Relaxed point defects in Dy6PtCl10 (P-1)

Each is one defect in a periodic cell, named by the atoms that it adds and removes. Nearby atoms may have rearranged, and its site needn't be the most stable one. Unless it was free, the lattice is the bulk crystal's, which may come from another functional.

Pt in place of one Cl atom (Cl29Dy18Pt4, charge -4, atomic moments summing to 0.6 μB), loosely relaxed in r2SCAN+rVV10:
51
Lattice="-3.6737 4.8108 7.8954 5.924 -3.5308 7.9124 11.3175 8.3192 -0.0258" pbc="T T T"
Cl 4.683 4.57 1.311
Dy 2.2 0.719 1.636
Dy 10.217 7.359 2.111
Cl 4.711 0.895 2.848
Cl 1.423 2.933 2.825
Cl 5.453 7.432 3.619
Cl 12.507 7.394 3.643
Cl 9.149 5.724 4.129
Cl 5.73 3.835 4.719
Cl 9.472 1.685 5.514
Dy 4.45 6.04 5.788
Dy 11.205 6.075 5.828
Cl 1.939 1.699 5.857
Cl 4.875 -0.154 6.042
Dy 1.267 4.198 6.272
Dy 8.053 3.835 6.38
Cl 9.94 8.509 6.556
Cl 3.44 8.498 6.683
Dy 4.476 2.409 6.881
Dy 11.436 2.5 7.023
Cl 6.784 6.566 7.116
Dy 8.66 11.109 7.088
Cl 13.497 6.543 7.256
Cl -0.005 6.558 7.307
Pt 3.351 4.719 7.815
Pt 10.199 4.715 7.835
Pt 5.977 -3.203 8.053
Pt 6.656 2.413 8.366
Cl -0.222 3.124 8.531
Cl 13.794 3.185 8.56
Dy 9.015 6.964 8.676
Dy 2.524 7.024 8.827
Dy 5.414 -0.444 8.899
Cl 3.013 0.856 9.096
Cl 7.776 9.631 9.194
Dy 5.64 4.872 9.264
Dy 12.199 5.4 9.464
Dy 8.851 3.243 9.675
Dy 2.316 3.35 9.84
Cl 4.705 7.496 10.15
Cl 11.101 7.725 10.159
Cl 7.858 5.709 10.788
Cl 14.616 5.831 10.921
Cl 4.342 3.959 11.564
Cl 1.349 1.975 12.084
Cl 8.048 2.466 12.284
Cl 9.107 8.69 12.931
Cl 4.614 0.509 12.966
Cl 12.398 6.943 13.646
Dy 3.359 2.976 13.95
Dy 11.531 9.395 14.355

Cl in place of one Dy atom (Cl31Dy17Pt3, charge -2), loosely relaxed in r2SCAN+rVV10:
51
Lattice="-3.6737 4.8108 7.8954 5.924 -3.5308 7.9124 11.3175 8.3192 -0.0258" pbc="T T T"
Pt 11.346 8.317 0.127
Dy 2.066 0.605 1.736
Dy 10.291 7.03 2.28
Cl 4.608 1.014 2.973
Cl 12.512 7.453 3.71
Cl 8.159 6.281 3.99
Cl 5.705 3.893 4.995
Cl -1.213 3.834 5.097
Cl 10.739 4.771 5.155
Cl 2.24 1.908 5.641
Cl 8.957 1.861 5.641
Cl 6.693 10.102 5.77
Dy 4.393 6.175 5.879
Dy 8.274 4.489 6
Dy 1.255 4.257 6.368
Cl 5.741 0.138 6.576
Cl 3.02 8.452 6.582
Cl 10.099 8.55 6.638
Dy 11.33 2.595 6.653
Dy 4.405 2.571 7.037
Dy 8.758 10.843 7.167
Cl -0.163 6.552 7.336
Cl 6.772 6.613 7.296
Cl 13.831 6.443 7.353
Pt 10.268 4.802 7.897
Pt 3.325 4.855 7.925
Cl 6.795 3.162 8.385
Cl 13.787 3.006 8.515
Cl -0.126 3.116 8.622
Dy 9.354 7.169 8.733
Dy 4.823 -1.263 8.824
Dy 2.242 7.135 8.817
Cl 10.387 1.184 9.043
Cl 3.515 1.194 9.257
Dy 12.427 5.292 9.415
Cl 7.799 9.444 9.376
Dy 5.397 5.434 9.48
Dy 9.141 3.483 9.746
Dy 2.26 3.538 9.972
Cl 11.619 7.767 9.994
Cl 7.05 -0.467 10.133
Cl 4.43 7.821 10.177
Cl 7.876 5.773 10.694
Cl 14.839 5.885 10.847
Cl 11.056 4.168 11.516
Cl 4.482 3.832 11.563
Cl 1.207 2.178 12.211
Cl 8.12 2.216 12.167
Cl 9.643 7.808 12.817
Dy 3.343 2.555 13.885
Dy 11.532 8.977 14.33

Cl in place of one Dy atom (Cl31Dy17Pt3, charge -4), loosely relaxed in r2SCAN+rVV10:
51
Lattice="-3.6737 4.8108 7.8954 5.924 -3.5308 7.9124 11.3175 8.3192 -0.0258" pbc="T T T"
Pt 0.077 0.039 0.168
Cl 8.046 6.51 0.763
Dy 2.084 0.637 1.77
Dy 10.33 7.023 2.278
Cl 4.615 0.999 3.033
Cl 12.571 7.409 3.725
Cl 10.351 3.879 4.189
Cl 8.403 6.515 4.217
Cl -1.211 3.924 5.062
Cl 5.72 3.985 5.05
Cl 2.287 1.939 5.657
Cl 6.723 10.182 5.74
Dy 8.429 4.466 5.923
Dy 4.37 6.244 5.916
Cl 8.705 1.677 5.971
Dy 11.211 2.652 6.367
Dy 1.258 4.274 6.374
Cl 5.636 0.14 6.575
Cl 10.23 8.675 6.578
Cl 3.121 8.577 6.718
Dy 4.458 2.64 7.078
Dy 8.808 10.884 7.13
Cl 13.909 6.514 7.335
Cl -0.172 6.567 7.339
Cl 6.756 6.658 7.326
Pt 10.275 4.673 7.81
Pt 3.301 4.879 7.948
Dy 9.378 7.042 8.548
Cl 6.694 3.143 8.591
Cl -0.112 3.152 8.638
Dy 2.166 7.148 8.816
Dy 4.815 -1.249 8.867
Cl 7.917 9.489 9.239
Cl 10.263 1.014 9.314
Cl 3.501 1.217 9.274
Dy 12.383 5.225 9.28
Dy 5.391 5.503 9.487
Dy 9.17 3.436 9.773
Cl 11.608 7.723 9.884
Dy 2.268 3.556 9.996
Cl 7.024 -0.448 10.215
Cl 4.234 7.796 10.262
Cl 7.898 5.75 10.679
Cl 14.818 5.911 10.827
Cl 11.163 4.033 11.539
Cl 4.476 3.884 11.582
Cl 1.227 2.153 12.228
Cl 8.036 2.364 12.266
Cl 9.704 7.982 12.789
Dy 3.342 2.627 13.904
Dy 11.512 9.009 14.416

Cl in place of one Dy atom (Cl31Dy17Pt3, charge -1, atomic moments summing to 0.8 μB), loosely relaxed in r2SCAN+rVV10:
51
Lattice="-3.6737 4.8108 7.8954 5.924 -3.5308 7.9124 11.3175 8.3192 -0.0258" pbc="T T T"
Pt 11.345 8.307 0.118
Dy 2.063 0.593 1.744
Dy 10.315 7.025 2.27
Cl 4.605 0.996 2.977
Cl 12.514 7.426 3.712
Cl 8.152 6.263 3.974
Cl 5.705 3.903 4.994
Cl -1.217 3.845 5.081
Cl 10.741 4.765 5.195
Cl 2.228 1.927 5.618
Cl 9.001 1.906 5.749
Cl 6.704 10.117 5.742
Dy 4.379 6.184 5.885
Dy 8.248 4.51 5.955
Dy 1.241 4.272 6.352
Cl 5.747 0.139 6.588
Cl 3.026 8.462 6.611
Cl 10.066 8.496 6.623
Dy 11.412 2.605 6.711
Dy 4.381 2.556 7.022
Dy 8.78 10.842 7.141
Cl 6.781 6.604 7.282
Cl 13.816 6.432 7.376
Cl -0.159 6.564 7.358
Pt 3.317 4.849 7.918
Pt 10.285 4.85 7.868
Cl 6.811 3.177 8.37
Cl 13.766 3.014 8.505
Cl -0.119 3.108 8.602
Dy 9.269 7.183 8.716
Dy 4.839 -1.263 8.83
Dy 2.244 7.117 8.843
Cl 10.451 1.242 9.063
Cl 3.503 1.186 9.244
Dy 12.458 5.295 9.441
Cl 7.788 9.425 9.356
Dy 5.382 5.416 9.481
Dy 9.14 3.498 9.737
Dy 2.258 3.524 9.969
Cl 11.531 7.708 9.994
Cl 7.06 -0.473 10.134
Cl 4.435 7.795 10.219
Cl 7.883 5.77 10.689
Cl 14.823 5.852 10.84
Cl 11.053 4.175 11.501
Cl 4.474 3.861 11.573
Cl 8.129 2.253 12.146
Cl 1.221 2.162 12.205
Cl 9.632 7.797 12.822
Dy 3.353 2.567 13.89
Dy 11.547 8.982 14.309

Cl in place of one Dy atom (Cl31Dy17Pt3, charge -3, atomic moments summing to 0.6 μB), loosely relaxed in r2SCAN+rVV10:
51
Lattice="-3.6737 4.8108 7.8954 5.924 -3.5308 7.9124 11.3175 8.3192 -0.0258" pbc="T T T"
Pt 0.081 0.03 0.16
Cl 8.036 6.536 0.759
Dy 2.081 0.632 1.768
Dy 10.343 7.03 2.269
Cl 4.611 1.006 3.021
Cl 12.568 7.406 3.727
Cl 10.367 3.916 4.246
Cl 8.387 6.507 4.218
Cl 5.71 3.969 5.041
Cl -1.196 3.921 5.071
Cl 2.277 1.943 5.658
Cl 6.734 10.171 5.737
Dy 8.383 4.461 5.888
Dy 4.38 6.243 5.918
Cl 8.68 1.689 5.956
Dy 11.186 2.594 6.38
Dy 1.268 4.282 6.379
Cl 5.613 0.134 6.569
Cl 10.201 8.612 6.599
Cl 3.127 8.569 6.712
Dy 4.438 2.632 7.081
Dy 8.823 10.883 7.125
Cl -0.164 6.568 7.343
Cl 6.759 6.651 7.331
Cl 13.873 6.469 7.352
Pt 10.261 4.681 7.821
Pt 3.316 4.893 7.951
Cl -0.107 3.148 8.626
Cl 6.717 3.158 8.562
Dy 9.346 7.076 8.587
Dy 2.175 7.154 8.826
Dy 4.835 -1.249 8.859
Cl 10.285 1.084 9.19
Cl 7.907 9.483 9.248
Cl 3.504 1.212 9.272
Dy 12.403 5.236 9.324
Dy 5.392 5.495 9.504
Dy 9.169 3.469 9.77
Cl 11.581 7.711 9.916
Dy 2.265 3.557 9.99
Cl 7.031 -0.455 10.213
Cl 4.26 7.803 10.263
Cl 7.91 5.774 10.689
Cl 14.826 5.911 10.828
Cl 11.161 4.055 11.519
Cl 4.475 3.88 11.578
Cl 1.236 2.15 12.223
Cl 8.08 2.34 12.24
Cl 9.673 7.972 12.844
Dy 3.35 2.63 13.905
Dy 11.549 9 14.398

Cl in place of one Dy atom (Cl31Dy17Pt3, charge +1, atomic moments summing to 0.8 μB), loosely relaxed in r2SCAN+rVV10:
51
Lattice="-3.6737 4.8108 7.8954 5.924 -3.5308 7.9124 11.3175 8.3192 -0.0258" pbc="T T T"
Pt 11.335 8.251 0.22
Dy 2.147 0.701 1.779
Dy 10.539 6.969 2.619
Cl 4.654 0.997 2.971
Cl 9.106 9.4 3.052
Cl 7.957 6.421 3.608
Cl 12.828 7.464 3.765
Cl 5.749 3.988 5.001
Cl 10.671 5.186 4.976
Cl -1.29 3.816 5.174
Cl 2.302 1.982 5.511
Cl 8.972 2.21 5.692
Dy 8.261 4.776 5.848
Cl 6.7 10.09 5.769
Dy 4.331 6.216 5.888
Dy 1.246 4.247 6.324
Cl 5.714 0.064 6.597
Dy 11.42 2.674 6.663
Cl 10.033 8.452 6.716
Dy 4.403 2.581 7
Dy 8.737 10.816 7.246
Cl -0.203 6.554 7.345
Cl 6.788 6.657 7.27
Cl 13.804 6.227 7.494
Pt 10.324 4.833 7.911
Pt 3.296 4.857 7.916
Cl 13.655 2.765 8.261
Cl 6.76 3.169 8.431
Cl -0.156 3.134 8.592
Dy 4.816 -1.318 8.83
Dy 2.229 7.14 8.819
Dy 9.353 7.147 8.852
Cl 10.422 1.314 8.961
Cl 3.488 1.144 9.173
Cl 7.86 9.39 9.437
Dy 5.358 5.426 9.486
Dy 12.699 4.901 9.675
Dy 9.067 3.477 9.757
Dy 2.255 3.484 9.945
Cl 11.683 7.365 10.041
Cl 7.02 -0.456 10.1
Cl 4.418 7.818 10.171
Cl 7.864 5.765 10.69
Cl 4.428 3.875 11.599
Cl 10.894 4.237 11.563
Cl 8.117 2.2 12.104
Cl 1.236 2.069 12.221
Cl 9.526 7.981 12.702
Dy 3.324 2.548 13.876
Dy 11.512 8.891 14.308
Cl 8.754 4.918 14.391

Cl in place of one Pt atom (Cl31Dy18Pt2, charge +1), relaxed in r2SCAN+rVV10:
51
Lattice="-3.6737 4.8108 7.8954 5.924 -3.5308 7.9124 11.3175 8.3192 -0.0258" pbc="T T T"
Dy 2.056 0.502 1.442
Dy 10.263 7.079 1.949
Cl 1.079 2.81 2.23
Cl 8.986 9.306 2.818
Cl 4.405 0.873 2.851
Cl 12.415 7.449 3.516
Cl 5.463 7.395 3.633
Cl 9.236 5.812 4.177
Cl -1.334 3.819 5.043
Cl 5.734 3.825 5.005
Cl 9.214 1.879 5.593
Cl 2.194 1.755 5.672
Dy 4.36 6.087 5.895
Dy 11.388 6.18 5.854
Dy 1.251 4.155 6.273
Dy 8.235 4.258 6.269
Cl 10.011 8.547 6.529
Cl 5.901 0.084 6.612
Cl 3.149 8.46 6.61
Dy 4.378 2.478 7.011
Dy 11.37 2.554 6.966
Dy 8.691 10.912 7.072
Cl -0.252 6.496 7.248
Cl 6.768 6.523 7.288
Cl 13.832 6.575 7.282
Pt 3.272 4.742 7.913
Cl -3.671 4.807 7.891
Pt 10.303 4.85 7.863
Cl -0.257 3.019 8.491
Cl 6.807 3.071 8.488
Cl 13.828 3.097 8.527
Dy 4.885 -1.318 8.701
Dy 2.206 7.04 8.809
Dy 9.197 7.116 8.762
Cl 3.565 1.046 9.244
Cl 10.426 1.134 9.166
Cl 7.674 9.51 9.162
Dy 5.34 5.337 9.507
Dy 12.324 5.439 9.501
Dy 2.186 3.411 9.922
Dy 9.215 3.507 9.881
Cl 11.381 7.839 10.101
Cl 4.361 7.715 10.184
Cl 7.841 5.77 10.77
Cl 4.339 3.781 11.597
Cl 8.112 2.2 12.143
Cl 1.159 2.143 12.259
Cl 9.17 8.719 12.922
Cl 12.497 6.785 13.542
Dy 3.312 2.514 13.825
Dy 11.519 9.091 14.332

Cl in place of one Pt atom (Cl31Dy18Pt2, charge -1), relaxed in r2SCAN+rVV10:
51
Lattice="-3.6737 4.8108 7.8954 5.924 -3.5308 7.9124 11.3175 8.3192 -0.0258" pbc="T T T"
Cl 7.834 6.327 0.628
Dy 2.155 0.446 1.294
Dy 10.136 7.137 1.898
Cl 1.057 2.73 2.141
Cl 4.393 0.906 2.894
Cl 8.998 9.311 3.056
Cl 12.368 7.47 3.435
Cl 5.518 7.403 3.63
Cl 9.205 5.774 4.165
Cl 5.702 3.769 5.04
Cl 9.202 1.89 5.601
Cl 1.991 1.868 5.698
Dy 11.412 6.166 5.775
Dy 4.284 6.023 5.868
Dy 8.245 4.277 6.317
Dy 0.961 4.25 6.445
Cl 10.066 8.539 6.515
Cl 3.13 8.422 6.564
Cl 5.817 0.025 6.66
Dy 4.223 2.444 6.988
Dy 11.392 2.547 6.958
Dy 8.845 11.017 7.035
Cl 13.779 6.792 7.07
Cl 6.758 6.508 7.269
Pt 10.362 4.856 7.841
Pt 3.206 4.735 7.935
Cl -3.665 4.808 7.892
Cl 6.814 3.085 8.502
Dy 4.739 -1.421 8.74
Cl -0.203 2.787 8.718
Dy 2.181 7.048 8.818
Dy 9.344 7.149 8.781
Cl 7.762 9.568 9.114
Cl 10.45 1.177 9.215
Cl 3.51 1.054 9.255
Dy 12.6 5.345 9.334
Dy 5.328 5.316 9.454
Dy 9.281 3.569 9.905
Dy 2.161 3.425 10.003
Cl 11.573 7.723 10.081
Cl 4.374 7.703 10.173
Cl 7.869 5.827 10.733
Cl 4.372 3.822 11.606
Cl 8.049 2.195 12.145
Cl 1.215 2.116 12.341
Cl 4.577 0.281 12.711
Cl 9.185 8.688 12.886
Cl 12.53 6.865 13.627
Dy 3.448 2.457 13.876
Dy 11.431 9.144 14.479
Cl 5.744 3.283 15.146

Cl in place of one Pt atom (Cl31Dy18Pt2, charge -3, atomic moments summing to 1.4 μB), loosely relaxed in r2SCAN+rVV10:
51
Lattice="-3.6737 4.8108 7.8954 5.924 -3.5308 7.9124 11.3175 8.3192 -0.0258" pbc="T T T"
Cl 7.882 6.184 0.735
Dy 10.153 7.122 1.889
Cl 1.091 2.664 2.121
Cl 4.402 0.904 3.028
Cl 9.009 9.296 3.046
Cl 12.388 7.475 3.416
Cl 5.52 7.387 3.662
Cl 9.249 5.752 4.166
Cl 5.688 3.748 5.071
Cl 9.304 1.93 5.586
Cl 1.9 1.929 5.692
Dy 11.479 6.147 5.786
Dy 4.249 6.017 5.866
Dy 8.278 4.271 6.322
Cl 10.037 8.535 6.491
Dy 0.836 4.299 6.606
Cl 3.108 8.417 6.574
Cl 5.841 0.061 6.667
Dy 14.94 4.376 6.652
Dy 4.14 2.415 6.967
Dy 11.521 2.63 6.986
Cl 13.824 6.976 6.983
Dy 8.832 11.013 7.055
Cl 6.729 6.484 7.256
Pt 10.353 4.881 7.843
Pt 3.22 4.71 7.928
Cl -3.67 4.808 7.891
Cl 6.846 3.11 8.517
Dy 4.743 -1.419 8.718
Cl -0.248 2.618 8.791
Dy 2.055 6.964 8.79
Dy 9.439 7.176 8.807
Dy -1.365 5.218 9.125
Cl 7.736 9.531 9.106
Cl 10.467 1.177 9.202
Dy 12.735 5.295 9.164
Cl 3.538 1.06 9.284
Dy 5.297 5.323 9.451
Dy 9.327 3.578 9.907
Dy 2.096 3.447 9.991
Cl 11.676 7.665 10.085
Cl 4.273 7.664 10.191
Cl 7.887 5.845 10.702
Cl 4.327 3.842 11.609
Cl 8.054 2.208 12.113
Cl 1.187 2.117 12.36
Cl 4.564 0.296 12.725
Cl 9.173 8.691 12.748
Cl 12.484 6.93 13.652
Dy 3.424 2.47 13.885
Cl 5.693 3.41 15.041

Cl in place of one Pt atom (Cl31Dy18Pt2, charge -2, atomic moments summing to 0.7 μB), loosely relaxed in r2SCAN+rVV10:
51
Lattice="-3.6737 4.8108 7.8954 5.924 -3.5308 7.9124 11.3175 8.3192 -0.0258" pbc="T T T"
Cl 0.083 0.022 0.085
Cl 7.833 6.305 0.61
Dy 10.109 7.133 1.891
Cl 1.101 2.672 2.12
Cl 4.441 0.906 3.044
Cl 8.993 9.305 3.066
Cl 12.368 7.482 3.407
Cl 5.552 7.398 3.61
Cl 9.203 5.765 4.16
Cl 5.708 3.765 5.06
Cl 9.212 1.922 5.582
Cl 1.908 1.893 5.714
Dy 11.429 6.169 5.757
Dy 4.27 6.022 5.86
Dy 8.245 4.294 6.33
Cl 10.028 8.528 6.486
Dy 0.872 4.297 6.578
Cl 3.133 8.416 6.573
Cl 5.815 0.045 6.686
Dy 11.416 2.541 6.943
Dy 4.153 2.426 6.951
Cl 13.784 6.808 7.049
Dy 8.832 11.018 7.053
Cl 6.749 6.511 7.274
Pt 10.386 4.85 7.824
Pt 3.233 4.723 7.916
Cl 6.846 3.115 8.52
Dy 4.732 -1.42 8.747
Cl -0.244 2.643 8.771
Dy 2.074 6.972 8.791
Dy 9.387 7.148 8.768
Dy -1.299 5.238 9.133
Cl 7.742 9.549 9.117
Cl 3.495 1.041 9.248
Cl 10.453 1.179 9.2
Dy 12.649 5.331 9.297
Dy 5.297 5.326 9.464
Dy 9.301 3.579 9.903
Dy 2.121 3.45 9.975
Cl 11.602 7.686 10.1
Cl 4.288 7.685 10.171
Cl 7.893 5.852 10.715
Cl 4.331 3.828 11.604
Cl 8.075 2.216 12.109
Cl 1.202 2.124 12.335
Cl 4.566 0.293 12.729
Cl 9.217 8.702 12.892
Cl 12.536 6.87 13.633
Dy 3.408 2.472 13.881
Dy 11.483 9.158 14.501
Cl 5.699 3.397 15.023

Cl in place of one Pt atom (Cl31Dy18Pt2, charge -4, atomic moments summing to 0.7 μB), loosely relaxed in r2SCAN+rVV10:
51
Lattice="-3.6737 4.8108 7.8954 5.924 -3.5308 7.9124 11.3175 8.3192 -0.0258" pbc="T T T"
Cl 7.935 6.17 0.777
Dy 10.187 7.124 1.893
Cl 1.084 2.684 2.137
Cl 4.378 0.904 3.037
Cl 9.025 9.294 3.029
Cl 12.4 7.471 3.449
Cl 5.486 7.354 3.729
Cl 9.311 5.742 4.171
Cl 5.658 3.72 5.081
Cl 9.382 1.972 5.572
Cl 1.84 1.936 5.67
Dy 4.219 6.005 5.865
Dy 11.569 6.067 5.85
Dy 8.3 4.272 6.318
Cl 10.036 8.539 6.517
Dy 0.791 4.295 6.621
Dy 14.887 4.366 6.609
Cl 3.072 8.415 6.577
Cl 5.856 0.084 6.657
Dy 4.081 2.403 6.949
Cl 13.909 7.03 6.931
Dy 11.634 2.731 7.005
Dy 8.833 10.998 7.058
Cl 6.671 6.467 7.238
Pt 3.184 4.703 7.93
Pt 10.303 4.904 7.894
Cl 6.851 3.111 8.518
Dy 4.763 -1.429 8.697
Cl -0.279 2.619 8.817
Dy 2.018 6.969 8.79
Dy 9.512 7.212 8.877
Dy -1.415 5.221 9.139
Dy 12.757 5.295 9.1
Cl 7.713 9.516 9.091
Cl 10.503 1.191 9.216
Cl 3.569 1.055 9.288
Dy 5.283 5.312 9.43
Dy 9.322 3.576 9.926
Dy 2.072 3.448 9.993
Cl 11.777 7.695 10.097
Cl 4.238 7.629 10.211
Cl 7.858 5.856 10.688
Cl 4.315 3.853 11.611
Cl 8.02 2.214 12.105
Cl 1.189 2.114 12.34
Cl 9.189 8.649 12.596
Cl 4.542 0.304 12.722
Cl 12.485 6.912 13.648
Dy 3.415 2.478 13.886
Cl 5.672 3.411 15.05
Cl 13.546 9.577 15.738
